Relaxed point defects in Al2SnZnP4 (I-4)

Each is one defect in a periodic cell, named by the atoms that it adds and removes. Nearby atoms may have rearranged, and its site needn't be the most stable one. Unless it was free, the lattice is the bulk crystal's, which may come from another functional.

Al in place of one P atom (Al13P23Sn6Zn6, charge -1, atomic moments summing to 0.4 μB), relaxed in r2SCAN:
48
Lattice="2.7815 -8.3446 -5.5622 2.7815 8.3446 -5.5622 8.3446 -2.7815 5.5622" pbc="T T T"
Al 5.541 -2.764 -8.376
Zn 8.479 -0.092 -8.177
Al 5.553 2.808 -8.204
P 4.144 -4.085 -7.031
P 6.992 -1.47 -6.999
P 4.047 1.477 -6.961
Al 2.813 -2.794 -5.574
Al 8.359 -2.776 -5.557
Sn 5.554 0.024 -5.568
Sn 5.56 -5.595 -5.531
P 12.545 -4.134 -4.166
P 7.061 -4.087 -4.125
P 4.118 -1.441 -4.12
P 9.693 -1.433 -4.124
P 7.039 1.456 -4.13
P 4.097 4.139 -4.126
Al 4.084 -7.122 -4.028
Al 8.347 -5.548 -2.802
Zn 5.58 -2.788 -2.797
Zn 11.139 -2.788 -2.793
Al 2.8 0.008 -2.787
Al 8.35 -0.004 -2.799
Zn 11.114 2.74 -2.829
Zn 5.576 2.797 -2.819
P 9.772 -9.801 -1.499
P 9.809 -4.248 -1.451
P 1.327 -1.371 -1.547
P 6.902 -1.319 -1.461
P 9.772 1.327 -1.458
P 4.263 1.352 -1.505
P 6.891 4.259 -1.48
P 6.941 -6.869 -1.42
P 4.23 -4.183 -1.404
Al 11.092 5.488 -0.105
Sn 8.406 -8.342 0.014
Al 5.566 -5.549 -0.013
Sn 8.359 -2.773 -0.013
Sn 2.759 -2.734 -0.007
Al 5.543 0.016 -0.043
Al 11.077 0.012 0.029
Sn 8.296 2.769 -0.008
P 6.895 -4.224 1.433
P 4.241 -1.313 1.437
P 6.854 1.315 1.439
P 9.849 -6.904 1.467
P 9.778 -1.326 1.48
Al 5.558 -2.773 2.747
Zn 8.338 0.033 2.802

Al in place of one Zn atom (Al13P24Sn6Zn5, charge +1), relaxed in r2SCAN:
48
Lattice="2.7815 -8.3446 -5.5622 2.7815 8.3446 -5.5622 8.3446 -2.7815 5.5622" pbc="T T T"
Al 5.551 -2.772 -8.324
P 4.105 -4.105 -7.019
P 7.01 -1.448 -7.013
P 4.111 1.457 -7.026
Al 8.32 -2.771 -5.551
Sn 5.534 -0.011 -5.574
Sn 5.545 -5.538 -5.547
P 4.109 -7.016 -4.114
P 7.021 -4.116 -4.104
P 12.585 -4.117 -4.114
P 4.105 -1.457 -4.109
P 9.666 -1.446 -4.115
P 7.012 1.449 -4.104
P 4.112 4.121 -4.113
Zn 5.564 -8.338 -2.777
Al 2.783 -5.565 -2.79
Al 8.34 -5.565 -2.772
Zn 5.567 -2.784 -2.78
Zn 11.121 -2.79 -2.784
Al 2.773 -0.014 -2.802
Al 8.354 -0.014 -2.76
Al 5.558 2.785 -2.779
P 9.788 -9.807 -1.45
P 4.233 -4.242 -1.459
P 9.794 -4.241 -1.454
P 1.333 -1.325 -1.454
P 6.893 -1.326 -1.451
P 4.228 1.33 -1.452
P 6.892 4.238 -1.452
P 6.888 -6.886 -1.446
P 9.803 1.323 -1.449
Sn 8.345 -8.342 0
Al 11.116 -5.568 -0.002
Al 5.572 -5.545 -0.008
Sn 2.809 -2.763 -0.02
Sn 8.349 -2.786 -0.004
Al 5.583 -0.007 0.007
Al 11.118 -0.027 -0.01
Sn 8.356 2.759 0.017
P 9.801 -6.9 1.453
P 6.892 -4.229 1.454
P 4.239 -1.322 1.455
P 9.799 -1.337 1.455
P 6.885 1.333 1.461
Zn 8.352 -5.57 2.776
Al 5.574 -2.772 2.76
Zn 8.342 -0.01 2.784
Al 8.344 -2.783 5.556

Sn in place of one P atom (Al12P23Sn7Zn6, charge -1), relaxed in r2SCAN:
48
Lattice="2.7815 -8.3446 -5.5622 2.7815 8.3446 -5.5622 8.3446 -2.7815 5.5622" pbc="T T T"
Al 5.561 -2.752 -8.367
Zn 8.492 -0.119 -8.215
Al 5.476 2.882 -8.24
P 4.133 -4.06 -7.044
P 7.024 -1.501 -6.975
P 4.055 1.477 -6.965
Sn 5.594 -5.537 -5.58
Al 2.807 -2.77 -5.571
Sn 5.578 0.018 -5.58
Al 8.369 -2.789 -5.535
P 12.55 -4.135 -4.158
P 7.067 -4.103 -4.104
P 4.128 -1.43 -4.121
P 9.699 -1.43 -4.115
P 7.042 1.454 -4.127
P 4.101 4.137 -4.12
Sn 4.084 -7.114 -4.004
Al 8.341 -5.575 -2.779
Zn 5.575 -2.793 -2.794
Zn 11.138 -2.783 -2.791
Al 2.794 0.011 -2.79
Al 8.356 -0.001 -2.794
Zn 5.58 2.792 -2.816
P 9.756 -9.802 -1.516
P 9.805 -4.242 -1.459
P 1.327 -1.357 -1.532
P 6.903 -1.318 -1.465
P 4.265 1.342 -1.499
P 9.782 1.329 -1.451
P 6.893 4.247 -1.468
P 6.944 -6.905 -1.412
P 4.219 -4.195 -1.417
Al 11.042 5.483 -0.135
Sn 8.411 -8.338 0.023
Al 5.566 -5.567 -0.028
Sn 8.353 -2.778 -0.012
Sn 2.767 -2.737 0
Al 5.548 0.002 -0.028
Al 11.085 0.006 0.033
Sn 8.301 2.762 -0.001
P 6.884 -4.234 1.422
P 4.273 -1.354 1.439
P 6.859 1.315 1.444
P 9.805 -6.84 1.46
P 9.772 -1.327 1.479
Zn 8.314 -5.573 2.74
Al 5.557 -2.799 2.738
Zn 8.339 0.029 2.804

Sn in place of one Zn atom (Al12P24Sn7Zn5, charge +2), loosely relaxed in r2SCAN:
48
Lattice="2.7815 -8.3446 -5.5622 2.7815 8.3446 -5.5622 8.3446 -2.7815 5.5622" pbc="T T T"
Al 5.534 -2.753 -8.3
P 4.101 -4.106 -7.017
P 7.026 -1.456 -7.021
P 4.106 1.454 -7.034
Sn 5.507 -0.046 -5.613
Sn 5.511 -5.516 -5.509
Al 8.304 -2.747 -5.516
P 7.071 1.38 -4.181
P 4.053 4.188 -4.188
P 4.099 -7.02 -4.1
P 7.021 -4.117 -4.094
P 12.594 -4.105 -4.102
P 4.104 -1.465 -4.11
P 9.679 -1.445 -4.108
Zn 5.563 -8.325 -2.772
Al 2.774 -5.564 -2.791
Al 8.346 -5.563 -2.769
Zn 5.565 -2.784 -2.781
Zn 11.116 -2.795 -2.783
Al 2.741 -0.036 -2.834
Sn 5.559 2.786 -2.774
Al 8.374 -0.04 -2.742
P 6.897 -6.89 -1.455
P 4.231 -4.244 -1.468
P 9.795 -4.239 -1.456
P 1.316 -1.323 -1.462
P 6.889 -1.33 -1.453
P 9.801 1.331 -1.459
P 9.796 -9.794 -1.443
P 4.156 1.26 -1.38
P 6.969 4.303 -1.377
Sn 2.833 -2.732 -0.061
Sn 8.346 -8.335 0.001
Al 11.106 -5.569 -0.005
Al 5.601 -5.523 -0.041
Sn 8.35 -2.789 -0.01
Al 11.092 -0.051 -0.04
Al 5.605 -0.038 0.039
Sn 8.392 2.736 0.06
P 9.8 -6.9 1.453
P 6.895 -4.231 1.452
P 4.228 -1.326 1.47
P 9.79 -1.331 1.45
P 6.885 1.331 1.469
Al 5.61 -2.747 2.743
Zn 8.354 -5.573 2.766
Zn 8.344 -0.009 2.788
Al 8.344 -2.777 5.556

Sn in place of one Zn atom (Al12P24Sn7Zn5, charge +1, atomic moments summing to 0.4 μB), loosely relaxed in r2SCAN:
48
Lattice="2.7815 -8.3446 -5.5622 2.7815 8.3446 -5.5622 8.3446 -2.7815 5.5622" pbc="T T T"
Al 5.509 -2.721 -8.31
Al 5.545 2.777 -8.339
P 4.102 -4.093 -7.007
P 7.025 -1.469 -7.021
P 4.103 1.456 -7.005
Sn 5.547 -0.038 -5.598
Sn 11.117 -0.002 -5.563
Sn 5.522 -5.521 -5.51
Al 8.314 -2.759 -5.523
P 7.188 1.302 -4.214
P 3.946 4.268 -4.221
P 4.091 -7.016 -4.096
P 7.016 -4.104 -4.084
P 12.579 -4.079 -4.101
P 4.105 -1.455 -4.106
P 9.693 -1.474 -4.106
Sn 5.556 2.778 -2.867
Zn 5.562 -8.342 -2.788
Al 8.356 -5.558 -2.779
Zn 5.557 -2.775 -2.761
Zn 11.12 -2.793 -2.775
Al 8.399 -0.072 -2.751
Al 2.75 -0.02 -2.818
P 6.909 -6.894 -1.481
P 1.312 -1.317 -1.473
P 9.79 1.327 -1.472
P 9.801 -9.794 -1.448
P 4.224 -4.247 -1.448
P 9.797 -4.241 -1.442
P 6.897 -1.326 -1.438
P 6.966 4.306 -1.357
P 4.148 1.255 -1.349
Al 5.617 -5.548 -0.053
Al 11.106 -5.57 0.01
Sn 8.348 -2.793 0.002
Sn 2.796 -2.733 -0.048
Al 5.599 -0.027 0.043
Al 11.078 -0.025 -0.047
Sn 8.393 2.757 0.044
P 9.793 -6.905 1.457
P 6.886 -4.238 1.453
P 4.239 -1.343 1.466
P 9.796 -1.325 1.451
P 6.9 1.337 1.465
Zn 8.348 -5.575 2.766
Al 5.602 -2.764 2.764
Zn 8.351 0 2.792
Al 8.343 -2.777 5.555

Sn in place of one Al atom (Al11P24Sn7Zn6, charge -1), relaxed in r2SCAN:
48
Lattice="2.7815 -8.3446 -5.5622 2.7815 8.3446 -5.5622 8.3446 -2.7815 5.5622" pbc="T T T"
Al 5.598 -2.812 -8.306
Al 5.535 2.812 -8.331
P 4.145 -4.087 -6.985
P 7.089 -1.499 -7.04
P 4.087 1.51 -7.025
Sn 5.583 -5.577 -5.551
Al 2.797 -2.763 -5.574
Al 8.352 -2.782 -5.556
Sn 5.539 -0.052 -5.64
Al 2.787 2.785 -5.57
Al 8.309 2.764 -5.536
P 7.043 -4.111 -4.085
P 4.108 -1.459 -4.091
P 9.667 -1.43 -4.123
P 6.99 1.413 -4.121
P 4.11 4.123 -4.131
P 4.119 -6.985 -4.042
P 12.414 -4.263 -3.925
Zn 5.589 -8.36 -2.779
Al 8.354 -5.569 -2.761
Zn 5.572 -2.774 -2.769
Al 2.859 0.028 -2.807
Al 8.347 0.009 -2.784
Zn 5.584 2.799 -2.801
Al 8.294 5.593 -2.798
Zn 11.069 -2.731 -2.729
P 9.707 -9.638 -1.576
P 1.464 -1.394 -1.572
P 4.25 -4.254 -1.452
P 4.279 1.339 -1.45
P 9.836 1.303 -1.463
P 6.871 4.298 -1.46
P 6.861 -6.853 -1.449
P 9.792 -4.234 -1.43
P 6.908 -1.308 -1.447
Sn 8.313 -8.288 -0.017
Sn 2.814 -2.798 -0.025
Sn 8.324 -2.79 0.023
Al 5.574 -0.006 -0.019
Sn 8.263 2.706 -0.042
Sn 11.004 5.465 -0.034
P 9.806 -6.88 1.421
P 4.232 -1.319 1.407
P 6.852 -4.225 1.495
P 9.822 -1.329 1.465
P 6.85 1.288 1.496
Zn 8.343 -5.583 2.76
Zn 8.416 0.071 2.755

Sn in place of one Al atom (Al31P64Sn17Zn16, charge +1), relaxed in r2SCAN:
128
Lattice="0 -11.1261 -11.1244 -11.1261 0 -11.1244 11.1261 0 -11.1244" pbc="T T T"
P -1.457 -9.664 -29.254
Al 2.779 -8.348 -27.798
P -4.106 -9.683 -26.355
P 1.456 -9.682 -26.355
P -1.456 -7.012 -26.356
Zn -0.001 -8.348 -25.03
Zn 5.556 -8.346 -25.034
Al 2.78 -5.572 -25.03
P -6.883 -9.809 -23.7
P -1.326 -9.809 -23.701
P 4.235 -9.806 -23.703
P -4.236 -6.885 -23.697
P 1.329 -6.886 -23.701
P -1.331 -4.255 -23.701
Sn -2.779 -8.349 -22.255
Sn 2.779 -8.35 -22.253
Sn 8.304 -8.306 -22.228
Al -5.563 -5.564 -22.241
Al -0.002 -5.576 -22.241
Al 5.564 -5.565 -22.236
Sn 2.826 -2.825 -22.228
P -4.237 -9.791 -20.796
P 1.323 -9.791 -20.796
P 6.874 -9.786 -20.795
P -6.879 -6.89 -20.784
P -1.327 -6.901 -20.796
P 4.235 -6.9 -20.799
P -4.248 -4.237 -20.784
P 1.323 -4.235 -20.797
P -9.723 -9.726 -20.719
P -1.406 -1.401 -20.719
Al -5.554 -8.347 -19.465
Al -0.001 -8.346 -19.47
Al 5.552 -8.338 -19.458
Zn -2.779 -5.57 -19.469
Zn 2.784 -5.569 -19.466
Al 5.573 -2.789 -19.457
Zn 8.303 -11.097 -19.434
Al 11.102 -8.315 -19.433
Al 0.023 -2.812 -19.434
Zn 2.823 -0.03 -19.434
P -7.008 -9.661 -18.131
P -1.453 -9.665 -18.14
P 4.105 -9.669 -18.139
P -9.667 -7.021 -18.135
P -4.106 -7.027 -18.138
P 1.453 -7.029 -18.141
P 7.017 -7.025 -18.141
P -7.017 -4.102 -18.136
P -1.456 -4.108 -18.133
P 4.11 -4.104 -18.139
P -4.116 -1.469 -18.133
P 1.458 -1.464 -18.132
Sn 5.565 -11.121 -16.692
Al -2.78 -8.347 -16.682
Al 2.784 -8.341 -16.682
Al 8.337 -8.339 -16.672
Sn -5.562 -5.566 -16.691
Sn 0.007 -5.566 -16.692
Sn 5.563 -5.566 -16.69
Sn 11.119 -5.566 -16.692
Al -8.346 -2.782 -16.683
Al -2.779 -2.78 -16.674
Al 2.789 -2.789 -16.672
Al 8.342 -2.787 -16.681
Sn 0.001 -0.002 -16.681
Sn 5.563 -0.01 -16.692
P -4.116 -9.676 -15.24
P 1.456 -9.684 -15.239
P -7.022 -7.011 -15.236
P -1.463 -7 -15.241
P 4.105 -7.01 -15.232
P -9.664 -4.129 -15.242
P -4.104 -4.118 -15.236
P 1.453 -4.115 -15.232
P 7.018 -4.118 -15.233
P -7.01 -1.452 -15.241
P -1.457 -1.445 -15.231
P 4.105 -1.444 -15.231
Al 2.817 -11.107 -13.938
Zn 0.03 -8.305 -13.947
Zn 5.568 -8.342 -13.911
Al -2.779 -5.555 -13.905
Al 2.788 -5.555 -13.911
Al 8.337 -5.572 -13.91
Zn -5.554 -2.782 -13.91
Zn 0 -2.779 -13.906
Zn 5.559 -2.786 -13.912
Zn 11.1 -2.826 -13.944
Al -2.78 0 -13.901
Al 2.78 -0.001 -13.901
Al 8.311 -0.021 -13.937
P -1.401 -9.719 -12.654
P -9.72 -1.41 -12.653
P -4.245 -6.875 -12.586
P 1.333 -6.875 -12.576
P -6.878 -4.255 -12.588
P -1.326 -4.243 -12.577
P 4.238 -4.244 -12.575
P -4.233 -1.323 -12.577
P 1.327 -1.32 -12.575
P 6.884 -1.32 -12.574
Sn 2.822 -8.307 -11.149
Al 0.002 -5.553 -11.116
Sn -2.778 -2.782 -11.128
Sn 2.78 -2.782 -11.131
Sn 8.305 -2.823 -11.149
Sn -11.125 -0.002 -11.124
Al -5.55 -0.002 -11.116
Al 0 -0.001 -11.115
Al 5.55 0 -11.116
P -1.325 -6.891 -9.672
P -4.238 -4.228 -9.674
P 1.326 -4.227 -9.672
P -6.875 -1.341 -9.67
P -1.325 -1.337 -9.671
P 4.235 -1.336 -9.672
Zn -2.785 -5.557 -8.34
Zn 2.78 -5.556 -8.344
Al 0.001 -2.781 -8.346
Al 5.554 -2.78 -8.341
Zn -2.778 0 -8.349
Zn 2.778 -0.001 -8.349
P -1.451 -4.1 -7.015
P -4.103 -1.461 -7.015
P 1.456 -1.465 -7.018
Sn 0.001 -0.004 -5.579
P -1.456 -1.446 -4.113

Al in place of one Sn atom (Al33P64Sn15Zn16, charge -1), relaxed in r2SCAN:
128
Lattice="0 -11.1261 -11.1244 -11.1261 0 -11.1244 11.1261 0 -11.1244" pbc="T T T"
Al 0.002 -11.124 -33.355
Zn -2.745 -11.098 -30.558
Al -0.02 -8.379 -30.552
P -1.37 -9.738 -29.186
Al 0.002 -11.124 -27.806
Al -2.742 -8.383 -27.826
Al 2.746 -8.377 -27.786
Sn 0.002 -5.574 -27.816
P 1.394 -9.751 -26.436
P -4.099 -9.68 -26.358
P -1.454 -7.015 -26.36
Al 2.75 -11.098 -25.066
Zn 0.03 -8.377 -25.069
Al -8.341 -11.124 -25.025
Al 8.343 -11.123 -25.025
Al -2.776 -5.568 -25.037
Al 2.782 -5.567 -25.029
P -6.887 -9.801 -23.7
P -1.322 -9.81 -23.712
P 4.231 -9.812 -23.709
P -4.232 -6.881 -23.701
P 1.324 -6.887 -23.705
P -1.329 -4.246 -23.702
Sn -2.772 -8.354 -22.264
Sn 2.786 -8.344 -22.262
Al 0.001 -11.124 -22.249
Al 5.566 -11.119 -22.241
Al -5.561 -5.561 -22.241
Al 0.007 -5.559 -22.239
Al 5.564 -5.561 -22.24
Sn -2.771 -2.775 -22.247
Sn 2.782 -2.782 -22.245
P -9.801 -9.789 -20.79
P -4.24 -9.785 -20.799
P 1.326 -9.787 -20.799
P 6.897 -9.793 -20.789
P -6.886 -6.898 -20.797
P -1.327 -6.897 -20.8
P 4.239 -6.898 -20.796
P -4.238 -4.222 -20.796
P 1.316 -4.213 -20.785
P -1.324 -1.333 -20.79
Zn -2.783 -11.125 -19.473
Zn 2.786 -11.123 -19.474
Al -5.567 -8.347 -19.462
Al 0.002 -8.339 -19.47
Al 5.571 -8.342 -19.467
Zn -2.777 -5.557 -19.468
Zn 2.782 -5.554 -19.471
Al -5.557 -2.775 -19.462
Al 5.557 -2.779 -19.468
Al 0.022 -2.742 -19.427
Zn 2.747 -0.025 -19.434
P -7.021 -9.663 -18.14
P -1.452 -9.661 -18.14
P 4.114 -9.663 -18.137
P -9.67 -7.026 -18.143
P -4.108 -7.024 -18.141
P 1.455 -7.023 -18.139
P 7.027 -7.034 -18.133
P -7.014 -4.1 -18.139
P -1.452 -4.097 -18.14
P 4.103 -4.09 -18.132
P -4.102 -1.46 -18.141
P 1.373 -1.386 -18.062
Al -2.782 -8.342 -16.678
Al 2.785 -8.341 -16.679
Sn -5.561 -5.563 -16.685
Sn 0.001 -5.552 -16.691
Sn 5.565 -5.563 -16.7
Al -8.341 -2.781 -16.677
Al 8.344 -2.782 -16.68
Al -2.744 -2.746 -16.661
Al 2.745 -2.74 -16.702
Sn -5.549 0.001 -16.691
Sn 5.553 0.001 -16.691
P -1.391 -1.372 -15.312
P -4.106 -9.68 -15.234
P 1.459 -9.678 -15.232
P -7.029 -7.013 -15.24
P -1.457 -7.005 -15.234
P 4.108 -7.004 -15.234
P -9.669 -4.117 -15.235
P -4.096 -4.108 -15.239
P 1.455 -4.108 -15.236
P 7.02 -4.117 -15.234
P -7.019 -1.442 -15.233
P 4.101 -1.443 -15.233
Zn -5.568 -8.342 -13.908
Zn 0.001 -8.339 -13.906
Zn 5.57 -8.345 -13.914
Al -2.78 -5.556 -13.903
Al 2.779 -5.554 -13.913
Zn -5.556 -2.78 -13.908
Zn 5.56 -2.777 -13.914
Zn -0.026 -2.747 -13.945
Al -2.747 -0.025 -13.943
P -1.325 -9.805 -12.575
P -4.233 -6.881 -12.575
P 1.333 -6.877 -12.576
P -6.891 -4.242 -12.577
P -1.32 -4.237 -12.582
P 4.237 -4.242 -12.577
P -9.797 -1.318 -12.574
P -4.226 -1.311 -12.583
P 1.326 -1.314 -12.586
P 6.892 -1.321 -12.575
Sn -2.779 -8.342 -11.12
Sn 2.775 -8.349 -11.123
Al -0.004 -5.564 -11.114
Sn -2.782 -2.782 -11.137
Sn 2.776 -2.77 -11.14
Al -5.562 -0.004 -11.117
P -1.315 -6.908 -9.661
P -4.239 -4.224 -9.672
P 1.328 -4.223 -9.676
P -6.896 -1.328 -9.665
P -1.325 -1.335 -9.674
P 4.241 -1.336 -9.675
Zn -2.78 -5.568 -8.347
Zn 2.78 -5.563 -8.345
Al 0 -2.782 -8.346
P -1.451 -4.1 -7.014
P -4.11 -1.461 -7.015
P 1.456 -1.461 -7.017
Sn 0.002 0.001 -5.567
P -1.458 -1.443 -4.108
Zn 0.001 -2.782 -2.782

Zn in place of one Al atom (Al31P64Sn16Zn17, charge -1), relaxed in r2SCAN:
128
Lattice="0 -11.1261 -11.1244 -11.1261 0 -11.1244 11.1261 0 -11.1244" pbc="T T T"
P -1.453 -9.662 -29.274
Al -2.777 -8.35 -27.809
P -4.11 -9.679 -26.361
P 1.455 -9.683 -26.363
P -1.463 -7.006 -26.36
Zn -0.001 -8.343 -25.038
P -6.901 -9.804 -23.699
P -1.329 -9.807 -23.703
P 4.236 -9.809 -23.702
P -4.237 -6.882 -23.706
P 1.327 -6.882 -23.703
P -1.331 -4.237 -23.701
Sn -2.786 -8.343 -22.254
Sn 2.784 -8.342 -22.257
Sn -8.364 -8.362 -22.225
Al -5.564 -5.563 -22.241
Al 0 -5.552 -22.243
Al 5.561 -5.563 -22.243
Sn -2.763 -2.767 -22.225
Zn -0.002 -0.002 -22.242
P -9.807 -9.796 -20.794
P -4.242 -9.79 -20.797
P 1.323 -9.788 -20.798
P 6.894 -9.789 -20.801
P -6.883 -6.896 -20.801
P -1.326 -6.897 -20.798
P 4.237 -6.899 -20.793
P -4.247 -4.23 -20.801
P 1.324 -4.218 -20.803
P -1.324 -1.332 -20.794
Zn -8.357 -11.108 -19.485
Al -11.106 -8.355 -19.486
Al 5.569 -8.35 -19.476
Al -5.568 -8.342 -19.468
Al -0.002 -8.342 -19.465
Zn -8.342 -5.567 -19.472
Zn -2.787 -5.559 -19.472
Zn 2.774 -5.556 -19.478
Al -5.561 -2.784 -19.468
Al -0.023 -2.772 -19.485
Zn -2.771 -0.019 -19.485
P 1.452 -1.466 -18.151
P -7.014 -9.667 -18.138
P -1.453 -9.665 -18.137
P 4.113 -9.662 -18.139
P -9.675 -7.024 -18.14
P -4.109 -7.028 -18.139
P 1.454 -7.024 -18.139
P 7.018 -7.028 -18.143
P -7.019 -4.099 -18.138
P -1.453 -4.104 -18.139
P 4.107 -4.1 -18.14
P -4.112 -1.461 -18.14
Sn -5.564 -11.123 -16.693
Al -8.344 -8.344 -16.684
Al -2.783 -8.345 -16.674
Al 2.776 -8.35 -16.676
Sn -11.12 -5.567 -16.692
Sn -5.564 -5.564 -16.692
Sn -0.008 -5.563 -16.693
Sn 5.562 -5.565 -16.695
Al -8.346 -2.783 -16.674
Al -2.784 -2.783 -16.684
Al 2.774 -2.778 -16.684
Al 8.347 -2.778 -16.677
Sn -0.001 -0.002 -16.709
P -4.111 -9.685 -15.236
P 1.458 -9.682 -15.227
P -7.023 -7.009 -15.235
P -1.457 -7.006 -15.235
P 4.103 -7.008 -15.236
P -9.674 -4.121 -15.235
P -4.107 -4.117 -15.234
P 1.458 -4.121 -15.235
P 7.018 -4.118 -15.236
P -7.021 -1.443 -15.236
P -1.459 -1.443 -15.239
P 4.104 -1.448 -15.237
Al -2.773 -11.106 -13.89
Zn -0.019 -8.356 -13.897
Zn -5.56 -8.342 -13.908
Zn 5.555 -8.35 -13.905
Al -8.341 -5.558 -13.904
Al -2.787 -5.568 -13.904
Al 2.776 -5.57 -13.899
Al 8.347 -5.556 -13.9
Zn -11.11 -2.771 -13.899
Zn -5.569 -2.784 -13.908
Zn -0.001 -2.783 -13.913
Zn 5.568 -2.776 -13.906
Al -8.356 -0.021 -13.889
Al -2.785 0 -13.909
Al 2.782 0 -13.909
P -1.319 -9.814 -12.584
P -4.241 -6.878 -12.571
P 1.33 -6.891 -12.575
P -6.887 -4.249 -12.573
P -1.327 -4.246 -12.579
P 4.236 -4.245 -12.583
P -9.808 -1.314 -12.582
P -4.238 -1.318 -12.577
P 1.328 -1.32 -12.577
P 6.9 -1.324 -12.574
Sn -2.764 -8.368 -11.162
Sn -8.365 -2.762 -11.162
Al -0.002 -5.575 -11.118
Sn -2.786 -2.787 -11.134
Sn 2.784 -2.786 -11.129
Al -5.577 0.001 -11.117
Al -0.002 0 -11.117
Al 5.574 -0.002 -11.118
P -1.328 -6.91 -9.679
P -4.241 -4.228 -9.67
P 1.321 -4.228 -9.673
P -6.899 -1.338 -9.677
P -1.327 -1.338 -9.674
P 4.237 -1.336 -9.673
Zn -2.776 -5.57 -8.354
Al -5.572 -2.777 -8.352
Al -0.001 -2.783 -8.34
Zn -2.784 0 -8.344
Zn 2.782 0.001 -8.344
P -1.455 -4.105 -7.014
P -4.114 -1.467 -7.017
P 1.452 -1.462 -7.014
Sn -0.002 -0.001 -5.554
Sn 5.562 -0.008 -5.569
P -1.464 -1.445 -4.104
